Relaxed structures from a DFT study of CH3CH2CH2 adsorbed on Mo/N-terminated β-Mo2N(001)

They can include metastable forms and reference structures, such as a clean host or a free molecule. Learned potentials proposed many of the starting structures, and made any amorphous part.

A slab (C3H7Mo72N36), relaxed in rev-vdW-DF2 with the first 72 atoms held:
118
Lattice="12.0037 0 0 -3.0009 9.0027 0 0 0 27.5" pbc="T T F"
Mo 1.511 1.5 6
Mo 7.512 1.5 6
Mo -1.49 4.501 6
Mo 4.511 4.501 6
Mo 1.51 7.502 6
Mo 7.512 7.502 6
N 0.01 0 6.094
N 6.012 0 6.094
N 3.011 3.001 6.094
N 9.013 3.001 6.094
N 0.01 6.002 6.094
N 6.012 6.002 6.094
Mo 4.511 1.5 6.189
Mo 10.513 1.5 6.189
Mo 1.511 4.501 6.189
Mo 7.512 4.501 6.189
Mo -1.49 7.502 6.189
Mo 4.511 7.502 6.189
Mo 3.011 0 7.997
Mo 9.013 0 7.997
Mo 0.01 3.001 7.997
Mo 6.012 3.001 7.997
Mo 3.011 6.002 7.997
Mo 9.013 6.002 7.997
N 1.511 1.5 8.091
N 7.512 1.5 8.091
N -1.49 4.501 8.091
N 4.511 4.501 8.091
N 1.51 7.502 8.091
N 7.512 7.502 8.091
Mo 0.01 0 8.185
Mo 6.012 0 8.185
Mo 3.011 3.001 8.185
Mo 9.013 3.001 8.185
Mo 0.01 6.002 8.185
Mo 6.012 6.002 8.185
Mo 4.511 1.5 9.993
Mo 10.513 1.5 9.993
Mo 1.511 4.501 9.993
Mo 7.512 4.501 9.993
Mo -1.49 7.502 9.993
Mo 4.511 7.502 9.993
N 3.011 0 10.088
N 9.013 0 10.088
N 0.01 3.001 10.088
N 6.012 3.001 10.088
N 3.011 6.002 10.088
N 9.013 6.002 10.088
Mo 1.511 1.5 10.182
Mo 7.512 1.5 10.182
Mo -1.49 4.501 10.182
Mo 4.511 4.501 10.182
Mo 1.51 7.502 10.182
Mo 7.512 7.502 10.182
Mo 0.01 0 11.99
Mo 6.012 0 11.99
Mo 3.011 3.001 11.99
Mo 9.013 3.001 11.99
Mo 0.01 6.002 11.99
Mo 6.012 6.002 11.99
N 4.511 1.5 12.084
N 10.513 1.5 12.084
N 1.511 4.501 12.084
N 7.512 4.501 12.084
N -1.49 7.502 12.084
N 4.511 7.502 12.084
Mo 3.011 0 12.178
Mo 9.013 0 12.178
Mo 0.01 3.001 12.178
Mo 6.012 3.001 12.178
Mo 3.011 6.002 12.178
Mo 9.013 6.002 12.178
N 0.006 0 14.046
N 0.02 6.005 14.045
N 6.014 0 14.065
N 3.014 2.998 14.062
N 9.007 3.006 14.055
Mo -1.491 4.507 14.117
N 6.009 6.005 14.063
Mo 1.522 1.489 14.159
Mo 7.513 1.5 14.163
Mo 4.517 4.494 14.164
Mo 7.473 4.465 14.248
Mo 1.512 7.477 14.175
Mo 7.516 7.495 14.16
Mo 4.518 1.508 14.266
Mo 10.515 1.5 14.265
Mo 1.497 4.512 14.269
Mo -1.508 7.499 14.252
Mo 4.503 7.5 14.271
Mo 3.031 0.015 15.962
Mo 9.022 0.002 15.99
Mo 0.03 2.997 15.975
Mo 6.021 3.009 15.987
Mo 3.018 6.008 15.996
Mo 9.117 6.064 16.043
Mo 6.018 0.003 16.062
Mo 11.991 0.028 16.054
Mo 2.994 3.035 16.055
Mo 8.98 2.958 16.051
Mo 6.001 6.001 16.059
Mo -0.106 6.055 16.098
N 10.514 4.404 16.223
N 1.531 1.491 16.314
N 7.492 1.484 16.348
N 4.515 4.495 16.339
N 1.518 7.485 16.313
N 7.5 7.503 16.313
C -1.789 6.491 17.983
H -0.681 6.217 18.123
H -2.688 8.526 18.156
H -0.067 8.714 18.213
H 9.761 5.641 18.526
C -2.015 7.815 18.719
C -0.744 8.565 19.089
H 2.052 0.56 19.502
H 9.394 7.641 19.634
H -0.145 7.99 19.811

A slab (C3H7Mo72N36), relaxed in rev-vdW-DF2 with the first 72 atoms held:
118
Lattice="12.0037 0 0 -3.0009 9.0027 0 0 0 27.5" pbc="T T F"
Mo 1.511 1.5 6
Mo 7.512 1.5 6
Mo -1.49 4.501 6
Mo 4.511 4.501 6
Mo 1.51 7.502 6
Mo 7.512 7.502 6
N 0.01 0 6.094
N 6.012 0 6.094
N 3.011 3.001 6.094
N 9.013 3.001 6.094
N 0.01 6.002 6.094
N 6.012 6.002 6.094
Mo 4.511 1.5 6.189
Mo 10.513 1.5 6.189
Mo 1.511 4.501 6.189
Mo 7.512 4.501 6.189
Mo -1.49 7.502 6.189
Mo 4.511 7.502 6.189
Mo 3.011 0 7.997
Mo 9.013 0 7.997
Mo 0.01 3.001 7.997
Mo 6.012 3.001 7.997
Mo 3.011 6.002 7.997
Mo 9.013 6.002 7.997
N 1.511 1.5 8.091
N 7.512 1.5 8.091
N -1.49 4.501 8.091
N 4.511 4.501 8.091
N 1.51 7.502 8.091
N 7.512 7.502 8.091
Mo 0.01 0 8.185
Mo 6.012 0 8.185
Mo 3.011 3.001 8.185
Mo 9.013 3.001 8.185
Mo 0.01 6.002 8.185
Mo 6.012 6.002 8.185
Mo 4.511 1.5 9.993
Mo 10.513 1.5 9.993
Mo 1.511 4.501 9.993
Mo 7.512 4.501 9.993
Mo -1.49 7.502 9.993
Mo 4.511 7.502 9.993
N 3.011 0 10.088
N 9.013 0 10.088
N 0.01 3.001 10.088
N 6.012 3.001 10.088
N 3.011 6.002 10.088
N 9.013 6.002 10.088
Mo 1.511 1.5 10.182
Mo 7.512 1.5 10.182
Mo -1.49 4.501 10.182
Mo 4.511 4.501 10.182
Mo 1.51 7.502 10.182
Mo 7.512 7.502 10.182
Mo 0.01 0 11.99
Mo 6.012 0 11.99
Mo 3.011 3.001 11.99
Mo 9.013 3.001 11.99
Mo 0.01 6.002 11.99
Mo 6.012 6.002 11.99
N 4.511 1.5 12.084
N 10.513 1.5 12.084
N 1.511 4.501 12.084
N 7.512 4.501 12.084
N -1.49 7.502 12.084
N 4.511 7.502 12.084
Mo 3.011 0 12.178
Mo 9.013 0 12.178
Mo 0.01 3.001 12.178
Mo 6.012 3.001 12.178
Mo 3.011 6.002 12.178
Mo 9.013 6.002 12.178
N 6.007 6 14.036
N 0.008 0.004 14.052
Mo 7.507 1.51 14.145
N 3.009 3.001 14.068
N 9.011 3 14.061
N 0.009 6.002 14.064
Mo 7.511 7.5 14.118
N 3.011 8.999 14.057
Mo 1.51 1.502 14.163
Mo -1.489 4.497 14.159
Mo 4.521 4.509 14.165
Mo 1.509 7.502 14.163
Mo 4.517 1.514 14.264
Mo 10.524 1.509 14.262
Mo 1.512 4.507 14.267
Mo 7.504 4.505 14.275
Mo -1.497 7.496 14.261
Mo 4.516 7.511 14.276
Mo 0.054 0.012 16.046
Mo 5.98 0.029 16.049
Mo 0.008 3 15.979
Mo 6.002 2.987 15.993
Mo 2.987 5.993 15.968
Mo 9.019 5.995 15.979
Mo 0.007 8.999 15.977
Mo 3.009 2.997 16.065
Mo 9.007 3.021 16.053
Mo 0.002 6.015 16.061
Mo 6.015 6.004 16.071
Mo 5.984 8.951 16.05
N 7.558 7.497 16.234
N 1.522 1.509 16.342
N 7.502 1.519 16.3
N -1.481 4.496 16.333
N 4.506 4.508 16.317
N 1.51 7.51 16.336
H 6.26 6.405 18.121
C 5.87 8.582 18.236
H 4.528 6.885 18.401
H 6.851 8.889 18.646
H 8.116 0.252 18.681
C 5.572 7.147 18.653
C 5.832 6.828 20.13
H 5.594 5.78 20.368
H 6.887 7.011 20.386
H 5.212 7.477 20.766

A slab (C3H7Mo72N36), relaxed in rev-vdW-DF2 with the first 72 atoms held:
118
Lattice="12.0037 0 0 -3.0009 9.0027 0 0 0 27.5" pbc="T T F"
Mo 1.511 1.5 6
Mo 7.512 1.5 6
Mo -1.49 4.501 6
Mo 4.511 4.501 6
Mo 1.51 7.502 6
Mo 7.512 7.502 6
N 0.01 0 6.094
N 6.012 0 6.094
N 3.011 3.001 6.094
N 9.013 3.001 6.094
N 0.01 6.002 6.094
N 6.012 6.002 6.094
Mo 4.511 1.5 6.189
Mo 10.513 1.5 6.189
Mo 1.511 4.501 6.189
Mo 7.512 4.501 6.189
Mo -1.49 7.502 6.189
Mo 4.511 7.502 6.189
Mo 3.011 0 7.997
Mo 9.013 0 7.997
Mo 0.01 3.001 7.997
Mo 6.012 3.001 7.997
Mo 3.011 6.002 7.997
Mo 9.013 6.002 7.997
N 1.511 1.5 8.091
N 7.512 1.5 8.091
N -1.49 4.501 8.091
N 4.511 4.501 8.091
N 1.51 7.502 8.091
N 7.512 7.502 8.091
Mo 0.01 0 8.185
Mo 6.012 0 8.185
Mo 3.011 3.001 8.185
Mo 9.013 3.001 8.185
Mo 0.01 6.002 8.185
Mo 6.012 6.002 8.185
Mo 4.511 1.5 9.993
Mo 10.513 1.5 9.993
Mo 1.511 4.501 9.993
Mo 7.512 4.501 9.993
Mo -1.49 7.502 9.993
Mo 4.511 7.502 9.993
N 3.011 0 10.088
N 9.013 0 10.088
N 0.01 3.001 10.088
N 6.012 3.001 10.088
N 3.011 6.002 10.088
N 9.013 6.002 10.088
Mo 1.511 1.5 10.182
Mo 7.512 1.5 10.182
Mo -1.49 4.501 10.182
Mo 4.511 4.501 10.182
Mo 1.51 7.502 10.182
Mo 7.512 7.502 10.182
Mo 0.01 0 11.99
Mo 6.012 0 11.99
Mo 3.011 3.001 11.99
Mo 9.013 3.001 11.99
Mo 0.01 6.002 11.99
Mo 6.012 6.002 11.99
N 4.511 1.5 12.084
N 10.513 1.5 12.084
N 1.511 4.501 12.084
N 7.512 4.501 12.084
N -1.49 7.502 12.084
N 4.511 7.502 12.084
Mo 3.011 0 12.178
Mo 9.013 0 12.178
Mo 0.01 3.001 12.178
Mo 6.012 3.001 12.178
Mo 3.011 6.002 12.178
Mo 9.013 6.002 12.178
N 3.008 8.997 14.047
N 0.007 0.002 14.057
N 3.015 3.006 14.06
N 8.999 2.998 14.054
N 0.006 5.999 14.065
N 6.01 5.995 14.061
Mo 7.526 7.489 14.149
Mo 1.51 1.494 14.156
Mo 4.464 1.48 14.23
Mo 7.494 1.501 14.151
Mo -1.477 4.494 14.16
Mo 4.556 4.463 14.198
Mo 7.555 4.544 14.237
Mo 1.529 7.51 14.164
Mo 10.498 1.502 14.259
Mo 1.518 4.515 14.266
Mo -1.49 7.512 14.268
Mo 4.51 7.51 14.266
Mo 0.008 2.991 15.986
Mo 9.05 3.055 16.048
Mo 3.005 6.022 16.002
Mo 9.009 5.987 15.986
Mo -0.023 8.987 15.964
Mo 6.028 8.971 15.989
Mo 11.978 0.031 16.056
Mo 5.949 0.092 16.087
Mo 5.983 2.919 16.147
Mo 2.974 3.053 16.053
Mo 0.009 6.001 16.064
Mo 6.004 6.024 16.057
N 1.508 1.503 16.323
N 7.616 1.478 16.255
N -1.461 4.517 16.345
N 4.494 4.529 16.341
N 1.5 7.512 16.314
N 7.542 7.481 16.33
C 5.34 1.602 17.887
H 6.614 3.492 17.912
H 5.792 0.587 18.148
H 4.289 1.575 18.21
C 6.119 2.682 18.611
H 7.035 2.275 19.068
H 4.393 3.901 19.113
C 5.292 3.497 19.601
H 5.87 4.343 20.001
H 4.976 2.863 20.443

A slab (C3H7Mo72N36), relaxed in rev-vdW-DF2 with the first 72 atoms held:
118
Lattice="12.0037 0 0 -3.0009 9.0027 0 0 0 27.5" pbc="T T F"
Mo 1.511 1.5 6
Mo 7.512 1.5 6
Mo -1.49 4.501 6
Mo 4.511 4.501 6
Mo 1.51 7.502 6
Mo 7.512 7.502 6
N 0.01 0 6.094
N 6.012 0 6.094
N 3.011 3.001 6.094
N 9.013 3.001 6.094
N 0.01 6.002 6.094
N 6.012 6.002 6.094
Mo 4.511 1.5 6.189
Mo 10.513 1.5 6.189
Mo 1.511 4.501 6.189
Mo 7.512 4.501 6.189
Mo -1.49 7.502 6.189
Mo 4.511 7.502 6.189
Mo 3.011 0 7.997
Mo 9.013 0 7.997
Mo 0.01 3.001 7.997
Mo 6.012 3.001 7.997
Mo 3.011 6.002 7.997
Mo 9.013 6.002 7.997
N 1.511 1.5 8.091
N 7.512 1.5 8.091
N -1.49 4.501 8.091
N 4.511 4.501 8.091
N 1.51 7.502 8.091
N 7.512 7.502 8.091
Mo 0.01 0 8.185
Mo 6.012 0 8.185
Mo 3.011 3.001 8.185
Mo 9.013 3.001 8.185
Mo 0.01 6.002 8.185
Mo 6.012 6.002 8.185
Mo 4.511 1.5 9.993
Mo 10.513 1.5 9.993
Mo 1.511 4.501 9.993
Mo 7.512 4.501 9.993
Mo -1.49 7.502 9.993
Mo 4.511 7.502 9.993
N 3.011 0 10.088
N 9.013 0 10.088
N 0.01 3.001 10.088
N 6.012 3.001 10.088
N 3.011 6.002 10.088
N 9.013 6.002 10.088
Mo 1.511 1.5 10.182
Mo 7.512 1.5 10.182
Mo -1.49 4.501 10.182
Mo 4.511 4.501 10.182
Mo 1.51 7.502 10.182
Mo 7.512 7.502 10.182
Mo 0.01 0 11.99
Mo 6.012 0 11.99
Mo 3.011 3.001 11.99
Mo 9.013 3.001 11.99
Mo 0.01 6.002 11.99
Mo 6.012 6.002 11.99
N 4.511 1.5 12.084
N 10.513 1.5 12.084
N 1.511 4.501 12.084
N 7.512 4.501 12.084
N -1.49 7.502 12.084
N 4.511 7.502 12.084
Mo 3.011 0 12.178
Mo 9.013 0 12.178
Mo 0.01 3.001 12.178
Mo 6.012 3.001 12.178
Mo 3.011 6.002 12.178
Mo 9.013 6.002 12.178
N 0.007 6.004 14.036
N 6.011 0.004 14.055
Mo 1.51 1.501 14.14
N 3.011 2.999 14.056
N 9.012 3.001 14.067
N 6.01 6.001 14.063
Mo 1.508 7.494 14.127
N -2.992 8.997 14.054
Mo 7.513 1.5 14.164
Mo -1.479 4.509 14.157
Mo 4.514 4.498 14.158
Mo 7.512 7.501 14.161
Mo 4.516 1.505 14.266
Mo 10.519 1.512 14.264
Mo 1.506 4.504 14.271
Mo 7.515 4.506 14.266
Mo -1.484 7.509 14.281
Mo 4.506 7.497 14.261
Mo 6.049 0.009 16.049
Mo 11.985 0.025 16.048
Mo 0 2.988 15.985
Mo 3 3.032 16.047
Mo 6.011 3.002 15.977
Mo 3.022 6.005 15.977
Mo 8.989 5.994 15.971
Mo 6.009 8.998 15.978
Mo 9.003 2.991 16.064
Mo 0.013 5.986 16.076
Mo 6.005 6.012 16.061
Mo -0.001 8.975 16.06
N 1.544 7.491 16.249
N 1.501 1.521 16.286
N 7.518 1.503 16.344
N 4.52 4.497 16.333
N 10.498 4.501 16.306
N 7.511 7.51 16.333
H 0.506 5.835 18.087
C -0.143 8.908 18.274
H -1.224 8.947 18.522
H 3.268 0.885 18.587
H -1.154 6.444 18.635
C -0.079 6.412 18.867
H 1.595 7.777 18.939
C 0.503 7.804 19.108
H 0.052 5.74 19.73
H 0.372 8.037 20.182

A slab (C3H7Mo72N36), relaxed in rev-vdW-DF2 with the first 72 atoms held:
118
Lattice="12.0037 0 0 -3.0009 9.0027 0 0 0 27.5" pbc="T T F"
Mo 1.511 1.5 6
Mo 7.512 1.5 6
Mo -1.49 4.501 6
Mo 4.511 4.501 6
Mo 1.51 7.502 6
Mo 7.512 7.502 6
N 0.01 0 6.094
N 6.012 0 6.094
N 3.011 3.001 6.094
N 9.013 3.001 6.094
N 0.01 6.002 6.094
N 6.012 6.002 6.094
Mo 4.511 1.5 6.189
Mo 10.513 1.5 6.189
Mo 1.511 4.501 6.189
Mo 7.512 4.501 6.189
Mo -1.49 7.502 6.189
Mo 4.511 7.502 6.189
Mo 3.011 0 7.997
Mo 9.013 0 7.997
Mo 0.01 3.001 7.997
Mo 6.012 3.001 7.997
Mo 3.011 6.002 7.997
Mo 9.013 6.002 7.997
N 1.511 1.5 8.091
N 7.512 1.5 8.091
N -1.49 4.501 8.091
N 4.511 4.501 8.091
N 1.51 7.502 8.091
N 7.512 7.502 8.091
Mo 0.01 0 8.185
Mo 6.012 0 8.185
Mo 3.011 3.001 8.185
Mo 9.013 3.001 8.185
Mo 0.01 6.002 8.185
Mo 6.012 6.002 8.185
Mo 4.511 1.5 9.993
Mo 10.513 1.5 9.993
Mo 1.511 4.501 9.993
Mo 7.512 4.501 9.993
Mo -1.49 7.502 9.993
Mo 4.511 7.502 9.993
N 3.011 0 10.088
N 9.013 0 10.088
N 0.01 3.001 10.088
N 6.012 3.001 10.088
N 3.011 6.002 10.088
N 9.013 6.002 10.088
Mo 1.511 1.5 10.182
Mo 7.512 1.5 10.182
Mo -1.49 4.501 10.182
Mo 4.511 4.501 10.182
Mo 1.51 7.502 10.182
Mo 7.512 7.502 10.182
Mo 0.01 0 11.99
Mo 6.012 0 11.99
Mo 3.011 3.001 11.99
Mo 9.013 3.001 11.99
Mo 0.01 6.002 11.99
Mo 6.012 6.002 11.99
N 4.511 1.5 12.084
N 10.513 1.5 12.084
N 1.511 4.501 12.084
N 7.512 4.501 12.084
N -1.49 7.502 12.084
N 4.511 7.502 12.084
Mo 3.011 0 12.178
Mo 9.013 0 12.178
Mo 0.01 3.001 12.178
Mo 6.012 3.001 12.178
Mo 3.011 6.002 12.178
Mo 9.013 6.002 12.178
N 6.008 0.006 14.048
N 6.01 5.994 14.047
N 0.009 0.003 14.052
N 3.009 3.003 14.068
N 9.012 3.001 14.063
N 0.007 6.003 14.06
Mo 7.509 7.497 14.117
Mo 1.515 1.5 14.164
Mo 7.513 1.504 14.157
Mo 10.549 1.533 14.244
Mo -1.477 4.487 14.161
Mo 4.535 4.503 14.175
Mo 1.51 7.506 14.152
Mo 4.524 1.515 14.272
Mo 1.509 4.507 14.265
Mo 7.494 4.506 14.282
Mo -1.498 7.5 14.259
Mo 4.509 7.518 14.254
Mo 0.049 0.032 16.047
Mo 0.009 2.988 15.983
Mo 6.001 2.999 16.008
Mo 2.973 5.971 15.958
Mo 9.021 5.976 15.977
Mo 5.958 8.904 16.033
Mo 0.002 8.992 15.979
Mo 6.002 0.021 16.059
Mo 3.012 3.003 16.065
Mo 9.012 3.016 16.056
Mo -0.017 6.011 16.057
Mo 5.953 6.123 16.099
N 7.61 7.494 16.223
N 1.534 1.518 16.345
N 7.515 1.516 16.31
N -1.471 4.481 16.34
N 4.516 4.514 16.322
N 1.504 7.501 16.303
C 5.557 7.924 18.003
H 5.613 6.773 18.082
H 3.379 8.257 18.089
H 6.451 8.2 18.593
C 4.292 8.34 18.747
H 7.376 0.403 19.015
H 3.817 6.443 19.706
C 3.964 7.499 19.983
H 3.051 7.851 20.484
H 4.794 7.545 20.704
